Relaxed structures: P21/c Co2Al9(101) on P-3m1 CaMg2As2(0001)

2 cells of Co2Al9(101) on 9 of CaMg2As2(0001), with [1-1-1] along [11-20]; the film is strained by +4.6% and +3.6% in the plane and −2.5% along its normal. The learned potential PET-MAD placed the film on the substrate, for up to three pairs of terminations. DFT then relaxed up to 6 Å on each side of the interface, with the rest of the substrate held and the rest of the film rigid, and the same atoms of each slab alone.

The interface (90 Al, 54 As, 27 Ca, 20 Co and 54 Mg atoms), relaxed in r2SCAN+rVV10:
245
Lattice="13.0063 0 0 -6.5032 11.2638 0 0 0 44.8" pbc="T T F"
Mg 2.165 1.256 6.731
Mg 6.5 1.256 6.731
Mg 10.836 1.256 6.731
Mg -0.003 5.011 6.731
Mg 4.333 5.011 6.731
Mg 8.668 5.011 6.731
Mg -2.171 8.765 6.731
Mg 2.165 8.765 6.731
Mg 6.5 8.765 6.731
As -0.002 2.506 7.35
As 4.334 2.506 7.35
As 8.669 2.506 7.35
As -2.17 6.261 7.35
As 2.166 6.261 7.35
As 6.501 6.261 7.35
As -4.337 10.015 7.35
As -0.002 10.015 7.35
As 4.334 10.015 7.35
Ca 0.004 0.004 9.184
Ca 4.339 0.004 9.184
Ca 8.674 0.004 9.184
Ca -2.164 3.759 9.184
Ca 2.171 3.759 9.184
Ca 6.507 3.759 9.184
Ca -4.332 7.513 9.184
Ca 0.004 7.513 9.184
Ca 4.339 7.513 9.184
As 2.168 1.251 10.932
As 6.503 1.251 10.932
As 10.839 1.251 10.932
As 0 5.006 10.932
As 4.336 5.006 10.932
As 8.671 5.006 10.932
As -2.167 8.76 10.932
As 2.168 8.76 10.932
As 6.503 8.76 10.932
Mg 0 2.503 11.75
Mg 4.335 2.503 11.75
Mg 8.671 2.503 11.75
Mg -2.168 6.258 11.75
Mg 2.168 6.258 11.75
Mg 6.503 6.258 11.75
Mg -4.335 10.012 11.75
Mg 0 10.012 11.75
Mg 4.335 10.012 11.75
Mg 2.168 1.252 13.652
Mg 6.503 1.252 13.652
Mg 10.839 1.252 13.652
Mg 0 5.006 13.652
Mg 4.335 5.006 13.652
Mg 8.671 5.006 13.652
Mg -2.168 8.761 13.652
Mg 2.168 8.761 13.652
Mg 6.503 8.761 13.652
As 0 2.503 14.471
As 4.335 2.503 14.471
As 8.671 2.503 14.471
As -2.168 6.258 14.471
As 2.168 6.258 14.471
As 6.503 6.258 14.471
As -4.335 10.012 14.471
As 0 10.012 14.471
As 4.335 10.012 14.471
Ca 0 0 16.251
Ca 4.335 0 16.251
Ca 8.671 0 16.251
Ca -2.168 3.755 16.251
Ca 2.168 3.755 16.251
Ca 6.503 3.755 16.251
Ca -4.335 7.509 16.251
Ca 0 7.509 16.251
Ca 4.335 7.509 16.251
As 2.168 1.252 18.031
As 6.503 1.252 18.031
As 10.839 1.252 18.031
As 0 5.006 18.031
As 4.335 5.006 18.031
As 8.671 5.006 18.031
As -2.168 8.761 18.031
As 2.168 8.761 18.031
As 6.503 8.761 18.031
Mg 0 2.503 18.849
Mg 4.335 2.503 18.849
Mg 8.671 2.503 18.849
Mg -2.168 6.258 18.849
Mg 2.168 6.258 18.849
Mg 6.503 6.258 18.849
Mg -4.335 10.012 18.849
Mg 0 10.012 18.849
Mg 4.335 10.012 18.849
Mg 2.168 1.252 20.752
Mg 6.503 1.252 20.752
Mg 10.839 1.252 20.752
Mg 0 5.006 20.752
Mg 4.335 5.006 20.752
Mg 8.671 5.006 20.752
Mg -2.168 8.761 20.752
Mg 2.168 8.761 20.752
Mg 6.503 8.761 20.752
As -0.005 2.498 21.531
As 8.651 2.494 21.538
As 4.339 2.523 21.552
As -2.151 6.264 21.567
As 2.173 6.271 21.591
As 6.506 6.271 21.587
As -4.327 9.988 21.571
As -0.032 10.012 21.645
As 4.335 9.991 21.553
Ca 8.711 0.015 23.221
Ca 4.209 0.125 23.26
Ca 10.816 3.696 23.286
Ca 2.15 3.798 23.296
Ca 6.492 11.218 23.257
Ca 6.478 3.814 23.365
Ca -4.228 7.444 23.423
Ca -0.022 7.421 23.438
Ca 4.393 7.497 23.413
As 2.077 1.323 24.802
As 8.72 4.864 24.918
As 10.737 1.12 24.96
As -0.026 4.833 25.042
As 2.196 8.843 25.031
As 6.243 1.478 25.214
As 6.713 8.772 25.206
As 4.318 5.102 25.316
Mg -0.123 10.247 25.425
As -1.986 8.429 25.681
Mg -0.138 2.232 25.817
Mg 8.669 2.436 25.97
Mg 4.584 9.99 25.973
Mg 3.869 2.58 26.116
Mg 1.974 6.345 26.088
Mg 6.871 6.269 26.063
Mg -2.254 5.727 26.288
Mg -4.784 10.645 26.337
Co 0.665 8.512 26.932
Al 2.159 10.304 27.293
Co 10.383 0.773 27.533
Al 0.175 4.399 27.534
Al 5.375 4.515 27.622
Al 5.972 1.762 27.791
Al 7.198 8.504 27.976
Al -2.985 9.214 27.953
Al 10.752 3.083 28.167
Al 1.939 1.961 28.344
Al 2.746 4.633 28.286
Al -0.914 7.408 28.279
Al -0.331 10.09 28.294
Al -0.368 0.689 28.439
Al 8.368 1.416 28.632
Co 6.856 6.102 28.559
Al 4.771 7.15 28.666
Al 2.074 7.984 28.702
Al 7.858 4.076 28.797
Co 4.138 2.794 28.9
Al 4.225 9.965 28.939
Co -4.795 10.728 28.944
Al -3.74 6.513 28.961
Al 4 0.324 29.126
Co -1.545 5.219 29.051
Al 0.738 5.658 29.773
Co 6.425 0.539 29.922
Al 10.495 1.217 30.045
Co 3.043 6.232 30.079
Al 5.226 4.86 30.219
Al -0.462 3.269 30.305
Al 7.025 7.34 30.403
Al 1.902 10.364 30.39
Al -3.802 9.105 30.481
Al 6.536 9.997 30.57
Al 2.58 3.732 30.737
Al 9.93 4.242 30.709
Al -0.874 9.522 30.792
Al 1.998 0.88 31.011
Al -1.328 6.726 31.011
Al 7.716 2.465 31.079
Al 4.85 1.974 31.192
Al 4.381 8.128 31.199
Co 7.522 4.943 31.268
Al 1.526 7.659 31.332
Co 4.249 10.55 31.398
Al 12.323 1.063 31.94
Al 9.08 6.72 31.888
Al 6.739 0.246 32.344
Co 0.874 2.852 32.293
Co -2.39 8.535 32.346
Al 3.53 5.793 32.375
Al 0.667 5.362 32.635
Al -2.584 10.994 32.635
Al 9.629 1.07 32.705
Al 6.378 6.702 32.705
Al 5.849 4.008 32.976
Al 2.598 9.64 32.976
Al -1.493 3.514 33.05
Al -4.744 9.146 33.05
Al 3.191 3.05 33.34
Al 8.914 4.439 33.318
Al -0.06 8.682 33.34
Al 5.663 10.071 33.318
Al 1.317 0.854 33.661
Co 5.214 1.656 33.677
Al -1.934 6.486 33.661
Co 1.962 7.288 33.677
Al 7.55 2.112 34.089
Al 4.299 7.744 34.089
Co 9.856 2.567 34.624
Co 6.604 8.199 34.624
Al 0.839 3.398 34.67
Al -2.412 9.03 34.67
Al 11.894 1.218 34.874
Al 8.642 6.85 34.874
Al 2.969 5.353 34.987
Al -0.283 10.985 34.987
Al 3.617 0.752 35.246
Al 0.366 6.384 35.246
Al 9.189 0.185 35.28
Al 5.937 5.817 35.28
Al 5.407 3.155 35.521
Al 2.156 8.787 35.521
Al -1.96 4.497 35.626
Al -5.211 10.129 35.626
Al 8.264 3.906 35.982
Al 5.012 9.538 35.982
Co 1.201 1.318 36.132
Co -2.051 6.95 36.132
Al 2.723 3.08 36.665
Al -0.529 8.712 36.665
Al 10.238 2.21 37.036
Co 4.3 4.806 36.974
Al 6.987 7.841 37.036
Co 1.048 10.438 36.974
Al 7.523 1.578 37.224
Al -0.127 3.119 37.181
Al 4.271 7.21 37.224
Al -3.378 8.751 37.181
Al 12.42 0.349 37.442
Al 9.169 5.981 37.442
Al 5.288 0.048 37.579
Al 2.036 5.68 37.579
Al 2.608 0.189 37.686
Al -0.643 5.821 37.686
Al 6.536 5.195 37.84
Al 3.284 10.827 37.84
Al 5.15 2.808 38.13
Al 1.898 8.44 38.13

The strained slab of P21/c Co2Al9(101) alone (90 Al and 20 Co atoms), relaxed in r2SCAN+rVV10:
110
Lattice="13.0063 0 0 -6.5032 11.2638 0 0 0 25.6" pbc="T T F"
Al 2.253 10.22 7.433
Co 0.73 8.357 7.533
Al -0.047 3.91 8.009
Al 5.162 4.847 8.029
Co 10.284 0.777 8.062
Co 6.94 6.485 8.116
Al -3.139 9.598 8.116
Al 2.487 4.674 8.156
Al 10.455 3.147 8.36
Al 7.27 8.851 8.359
Al -0.376 10.178 8.403
Al -1.318 7.652 8.532
Al -0.407 0.866 8.655
Al 8.191 1.343 8.699
Al 1.911 2.045 8.7
Al 4.891 7.383 8.67
Al -3.736 6.679 8.762
Al 5.933 2.442 9.078
Al 7.708 4.497 9.127
Al 2.376 8.124 9.073
Al 4.342 10.068 9.186
Co -1.67 5.277 9.304
Al 0.648 6.137 9.325
Co -4.812 10.924 9.319
Al 4.013 0.555 9.426
Co 3.86 3.248 9.399
Co 3.137 6.086 10.139
Co 6.423 0.447 10.212
Al 10.339 1.289 10.348
Al 7.027 6.953 10.368
Al -0.594 3.465 10.634
Al 1.944 10.372 10.583
Al 5.187 4.793 10.732
Al -3.82 9.101 10.673
Al 2.22 3.924 10.935
Al 9.817 4.29 10.909
Al -0.938 9.47 10.945
Al 6.562 9.935 10.885
Al -1.267 6.668 11.25
Al 2.015 1.023 11.302
Al 7.728 2.429 11.31
Al 4.397 8.087 11.311
Al 4.814 1.963 11.5
Al 1.521 7.524 11.535
Co 7.479 4.882 11.638
Co 4.235 10.529 11.664
Al 9.063 6.702 12.043
Al 12.3 1.066 12.107
Al 6.715 0.176 12.593
Co 0.81 2.872 12.555
Al 3.445 5.819 12.595
Co -2.438 8.509 12.585
Al 9.595 1.042 12.945
Al 0.633 5.334 12.875
Al 6.343 6.674 12.945
Al -2.619 10.966 12.875
Al 5.815 3.98 13.216
Al 2.563 9.612 13.216
Al -1.527 3.486 13.29
Al -4.779 9.118 13.29
Al 3.157 3.023 13.579
Al 8.88 4.412 13.558
Al -0.095 8.654 13.579
Al 5.628 10.044 13.558
Al 1.283 0.827 13.901
Co 5.18 1.628 13.916
Al -1.969 6.459 13.901
Co 1.928 7.26 13.916
Al 7.516 2.084 14.328
Al 4.264 7.716 14.328
Co 9.821 2.539 14.864
Al 0.805 3.37 14.91
Co 6.57 8.171 14.864
Al -2.447 9.002 14.91
Al 11.859 1.191 15.114
Al 8.608 6.822 15.114
Al 2.934 5.325 15.227
Al -0.318 10.957 15.227
Al 9.154 0.157 15.52
Al 3.583 0.724 15.486
Al 5.903 5.789 15.52
Al 0.331 6.356 15.486
Al 5.373 3.127 15.76
Al 2.121 8.759 15.76
Al -1.994 4.47 15.865
Al -5.246 10.101 15.865
Al 8.229 3.878 16.221
Al 4.978 9.51 16.221
Co 1.166 1.29 16.372
Co -2.085 6.922 16.372
Al 2.688 3.052 16.904
Al -0.563 8.684 16.904
Co 4.265 4.778 17.214
Co 1.014 10.41 17.214
Al 10.204 2.182 17.276
Al 6.952 7.814 17.276
Al -0.161 3.091 17.42
Al -3.413 8.723 17.42
Al 7.488 1.55 17.463
Al 4.237 7.182 17.463
Al 12.386 0.322 17.682
Al 9.134 5.954 17.682
Al 5.253 0.02 17.819
Al 2.002 5.652 17.819
Al 2.574 0.161 17.925
Al -0.678 5.793 17.925
Al 6.501 5.167 18.079
Al 3.25 10.799 18.079
Al 5.115 2.78 18.369
Al 1.864 8.412 18.369

The interface (90 Al, 54 As, 27 Ca, 20 Co and 54 Mg atoms), relaxed in r2SCAN+rVV10:
245
Lattice="13.0063 0 0 -6.5032 11.2638 0 0 0 44.8" pbc="T T F"
Mg 2.165 1.256 6.709
Mg 6.5 1.256 6.709
Mg 10.836 1.256 6.709
Mg -0.003 5.011 6.709
Mg 4.333 5.011 6.709
Mg 8.668 5.011 6.709
Mg -2.171 8.765 6.709
Mg 2.165 8.765 6.709
Mg 6.5 8.765 6.709
As -0.002 2.506 7.328
As 4.334 2.506 7.328
As 8.669 2.506 7.328
As -2.17 6.261 7.328
As 2.166 6.261 7.328
As 6.501 6.261 7.328
As -4.337 10.015 7.328
As -0.002 10.015 7.328
As 4.334 10.015 7.328
Ca 0.004 0.004 9.163
Ca 4.339 0.004 9.163
Ca 8.674 0.004 9.163
Ca -2.164 3.759 9.163
Ca 2.171 3.759 9.163
Ca 6.507 3.759 9.163
Ca -4.332 7.513 9.163
Ca 0.004 7.513 9.163
Ca 4.339 7.513 9.163
As 2.168 1.251 10.91
As 6.503 1.251 10.91
As 10.839 1.251 10.91
As 0 5.006 10.91
As 4.336 5.006 10.91
As 8.671 5.006 10.91
As -2.167 8.76 10.91
As 2.168 8.76 10.91
As 6.503 8.76 10.91
Mg 0 2.503 11.729
Mg 4.335 2.503 11.729
Mg 8.671 2.503 11.729
Mg -2.168 6.258 11.729
Mg 2.168 6.258 11.729
Mg 6.503 6.258 11.729
Mg -4.335 10.012 11.729
Mg 0 10.012 11.729
Mg 4.335 10.012 11.729
Mg 2.168 1.252 13.631
Mg 6.503 1.252 13.631
Mg 10.839 1.252 13.631
Mg 0 5.006 13.631
Mg 4.335 5.006 13.631
Mg 8.671 5.006 13.631
Mg -2.168 8.761 13.631
Mg 2.168 8.761 13.631
Mg 6.503 8.761 13.631
As 0 2.503 14.449
As 4.335 2.503 14.449
As 8.671 2.503 14.449
As -2.168 6.258 14.449
As 2.168 6.258 14.449
As 6.503 6.258 14.449
As -4.335 10.012 14.449
As 0 10.012 14.449
As 4.335 10.012 14.449
Ca 0 0 16.229
Ca 4.335 0 16.229
Ca 8.671 0 16.229
Ca -2.168 3.755 16.229
Ca 2.168 3.755 16.229
Ca 6.503 3.755 16.229
Ca -4.335 7.509 16.229
Ca 0 7.509 16.229
Ca 4.335 7.509 16.229
As 2.168 1.252 18.009
As 6.503 1.252 18.009
As 10.839 1.252 18.009
As 0 5.006 18.009
As 4.335 5.006 18.009
As 8.671 5.006 18.009
As -2.168 8.761 18.009
As 2.168 8.761 18.009
As 6.503 8.761 18.009
Mg 0 2.503 18.828
Mg 4.335 2.503 18.828
Mg 8.671 2.503 18.828
Mg -2.168 6.258 18.828
Mg 2.168 6.258 18.828
Mg 6.503 6.258 18.828
Mg -4.335 10.012 18.828
Mg 0 10.012 18.828
Mg 4.335 10.012 18.828
Mg 2.168 1.252 20.73
Mg 6.503 1.252 20.73
Mg 10.839 1.252 20.73
Mg 0 5.006 20.73
Mg 4.335 5.006 20.73
Mg 8.671 5.006 20.73
Mg -2.168 8.761 20.73
Mg 2.168 8.761 20.73
Mg 6.503 8.761 20.73
As 8.669 2.491 21.538
As 6.507 6.245 21.503
As 2.16 6.268 21.535
As -4.318 10.02 21.547
As 4.334 10.022 21.544
As 0.001 2.502 21.556
As 4.317 2.477 21.576
As -2.158 6.256 21.552
As 0.005 10.03 21.589
Ca 10.807 3.727 23.25
Ca 6.475 3.731 23.266
Ca 2.115 3.804 23.288
Ca 4.395 7.517 23.299
Ca 8.656 7.484 23.265
Ca 0.042 7.57 23.317
Ca -6.47 11.224 23.326
Ca 8.737 0.031 23.383
Ca -2.195 11.206 23.374
As 4.294 4.994 24.911
As 6.618 8.657 24.917
As 8.56 4.888 24.964
As 10.94 1.285 25.108
As 0.02 5.207 25.083
As -2.134 8.708 25.098
As 2.303 8.823 25.125
As 6.536 1.261 25.238
As 1.943 1.181 25.327
Mg 4.135 2.501 25.636
Mg -2.365 6.066 25.746
Mg 6.449 6.205 25.879
Mg 8.91 2.535 26.044
Mg -0.224 2.862 26.008
Mg 2.279 6.254 25.971
Mg 4.801 10.086 26.023
Mg 0.037 9.975 26.178
Mg -4.399 9.73 26.256
Al 6.412 2.954 27.198
Al 2.959 8.709 27.547
Co 8.055 4.667 27.558
Al -2.079 8.093 27.55
Al -0.161 5.487 27.743
Al 1.436 1.751 27.858
Al 11.533 1.158 27.953
Al 8.416 6.987 28.13
Al 0.536 8.034 28.344
Al 4.073 2.734 28.354
Al 3.365 0.073 28.549
Al -2.621 4.68 28.453
Al 5.887 5.267 28.541
Co 4.625 10.077 28.516
Al 2.577 11.221 28.638
Al 5.524 8.001 28.744
Al 6.272 0.674 28.788
Co -0.458 3.319 28.838
Al 3.295 6.285 28.776
Al 8.476 2.643 28.919
Al -5.96 10.352 28.911
Co -3.763 9.071 29.037
Al 1.801 4.038 29.247
Al -1.435 9.524 29.608
Co 4.122 4.378 30.022
Al 8.137 5.114 30.015
Co 0.867 10.034 29.951
Al 3.08 8.927 30.256
Al 6.149 2.98 30.42
Al -2.798 7.191 30.375
Al 4.824 11.255 30.406
Al 0.48 1.716 30.45
Al 10.831 2.636 30.516
Al 7.63 8.091 30.658
Al 3.424 2.049 30.812
Al -0.275 4.785 30.926
Al 0.295 7.631 30.856
Al 5.413 6.325 31.083
Al -3.507 10.435 31.095
Al 8.671 0.723 31.191
Al 2.502 5.739 31.308
Co 5.289 8.822 31.293
Al 5.811 0.148 31.354
Co 8.49 3.142 31.378
Al 10.063 4.902 31.897
Al 6.845 10.561 31.916
Co 1.87 1.093 32.328
Co -1.406 6.679 32.288
Al 1.264 9.666 32.345
Al 4.489 4.043 32.381
Al 1.608 3.554 32.679
Al 7.388 4.894 32.707
Al -1.581 9.165 32.681
Al 4.137 10.526 32.707
Al 6.86 2.2 32.978
Al 3.609 7.831 32.978
Al -0.482 1.706 33.052
Al -3.734 7.338 33.052
Al 4.181 1.236 33.319
Al 9.938 2.644 33.324
Al 0.93 6.868 33.319
Al 6.687 8.276 33.324
Al -0.972 4.707 33.673
Co 2.958 5.464 33.689
Al -4.223 10.338 33.673
Co -0.293 11.096 33.689
Al 8.546 0.307 34.075
Al 5.294 5.939 34.075
Co 10.851 0.786 34.65
Co 7.599 6.418 34.65
Al 1.837 1.577 34.704
Al -1.415 7.209 34.704
Al 3.979 3.512 34.979
Al 0.728 9.143 34.979
Al 9.598 4.977 35.077
Al 6.346 10.609 35.077
Al 1.356 4.603 35.24
Al -1.896 10.235 35.24
Al 6.919 4.089 35.321
Al 3.668 9.721 35.321
Al 6.215 1.424 35.432
Al 2.963 7.056 35.432
Al -0.852 2.689 35.513
Al -4.103 8.321 35.513
Al 9.115 2.171 35.885
Al 5.863 7.803 35.885
Co -0.987 5.096 36.188
Co -4.239 10.728 36.188
Al 3.726 1.323 36.779
Al 0.474 6.954 36.779
Co 5.348 3.048 36.977
Co 2.096 8.68 36.977
Al 11.143 0.805 37.2
Al 0.855 1.113 37.201
Al 7.891 6.436 37.2
Al -2.396 6.745 37.201
Al 3.13 4.074 37.496
Al -0.122 9.706 37.496
Al 0.471 3.837 37.638
Al 10.508 3.829 37.626
Al 5.478 5.323 37.566
Al -2.781 9.469 37.638
Al 7.256 9.46 37.626
Al 2.226 10.955 37.566
Al 7.688 3.719 37.902
Al 4.436 9.351 37.902
Al 6.727 1.314 38.043
Al 3.476 6.946 38.043
Co 9.177 1.929 38.146
Co 5.925 7.561 38.146

The strained slab of P21/c Co2Al9(101) alone (90 Al and 20 Co atoms), relaxed in r2SCAN+rVV10:
110
Lattice="13.0063 0 0 -6.5032 11.2638 0 0 0 24" pbc="T T F"
Al 6.3 3.146 6.685
Al 3.049 8.778 6.684
Al 1.141 2.005 6.976
Al -2.11 7.636 6.976
Co 7.99 4.74 7.066
Co 4.738 10.372 7.067
Al 11.543 1.433 7.29
Al 3.812 2.668 7.274
Al 8.292 7.065 7.29
Al 0.561 8.3 7.274
Al -2.651 4.786 7.604
Al -5.903 10.418 7.603
Al 3.037 0.136 7.72
Al 5.895 5.591 7.682
Al -0.214 5.767 7.719
Al 2.643 11.222 7.682
Al 6.508 0.774 8.064
Al 8.587 2.706 8.099
Al 3.256 6.405 8.063
Al 5.336 8.338 8.099
Co -0.515 3.446 8.254
Co -3.767 9.078 8.254
Al 1.787 4.043 8.559
Al -1.465 9.675 8.558
Co 4.13 4.377 9.073
Co 0.878 10.008 9.073
Al 8.108 5.199 9.314
Al 4.856 10.831 9.315
Al 0.484 1.614 9.596
Al 6.197 3.061 9.563
Al -2.767 7.246 9.596
Al 2.946 8.693 9.563
Al 10.837 2.521 9.807
Al 7.585 8.152 9.807
Al 3.449 2.002 9.894
Al 0.197 7.634 9.894
Al 8.688 0.69 10.296
Al -0.231 4.753 10.293
Al 5.436 6.322 10.296
Al -3.482 10.385 10.293
Al 5.8 0.103 10.529
Al 2.548 5.735 10.529
Co 8.499 3.127 10.605
Co 5.248 8.758 10.605
Al 10.073 4.903 11.076
Al 6.821 10.535 11.076
Co 1.867 1.055 11.507
Al 4.483 4.023 11.517
Co -1.385 6.687 11.507
Al 1.231 9.655 11.517
Al 1.672 3.504 11.875
Al 7.383 4.875 11.894
Al -1.58 9.136 11.875
Al 4.132 10.507 11.894
Al -0.487 1.687 12.239
Al 6.855 2.18 12.165
Al -3.739 7.319 12.239
Al 3.604 7.812 12.165
Al 4.176 1.217 12.506
Al 9.933 2.625 12.511
Al 0.925 6.849 12.506
Al 6.682 8.257 12.511
Al -0.977 4.688 12.86
Co 2.954 5.445 12.876
Al -4.228 10.319 12.86
Co -0.298 11.077 12.876
Al 8.541 0.288 13.262
Al 5.289 5.92 13.262
Co 10.846 0.767 13.837
Co 7.595 6.399 13.837
Al 1.832 1.558 13.891
Al -1.419 7.19 13.891
Al 3.974 3.493 14.166
Al 0.723 9.124 14.166
Al 9.593 4.958 14.264
Al 6.341 10.59 14.264
Al 1.351 4.584 14.427
Al -1.9 10.216 14.427
Al 6.915 4.07 14.508
Al 3.663 9.702 14.508
Al 6.21 1.405 14.619
Al 2.959 7.037 14.619
Al -0.857 2.67 14.7
Al -4.108 8.302 14.7
Al 9.11 2.152 15.072
Al 5.858 7.784 15.072
Co -0.992 5.077 15.375
Co -4.243 10.709 15.375
Al 3.721 1.304 15.966
Al 0.47 6.935 15.966
Co 5.343 3.029 16.164
Co 2.091 8.661 16.164
Al 11.138 0.786 16.387
Al 0.851 1.094 16.388
Al 7.886 6.418 16.387
Al -2.401 6.726 16.388
Al 3.125 4.055 16.683
Al -0.127 9.687 16.683
Al 0.466 3.818 16.825
Al 10.503 3.81 16.813
Al 5.473 5.304 16.753
Al 7.251 9.441 16.813
Al -2.786 9.45 16.825
Al 2.221 10.936 16.753
Al 7.683 3.7 17.089
Al 4.431 9.332 17.089
Al 6.723 1.295 17.23
Al 3.471 6.927 17.23
Co 9.172 1.91 17.333
Co 5.921 7.542 17.333
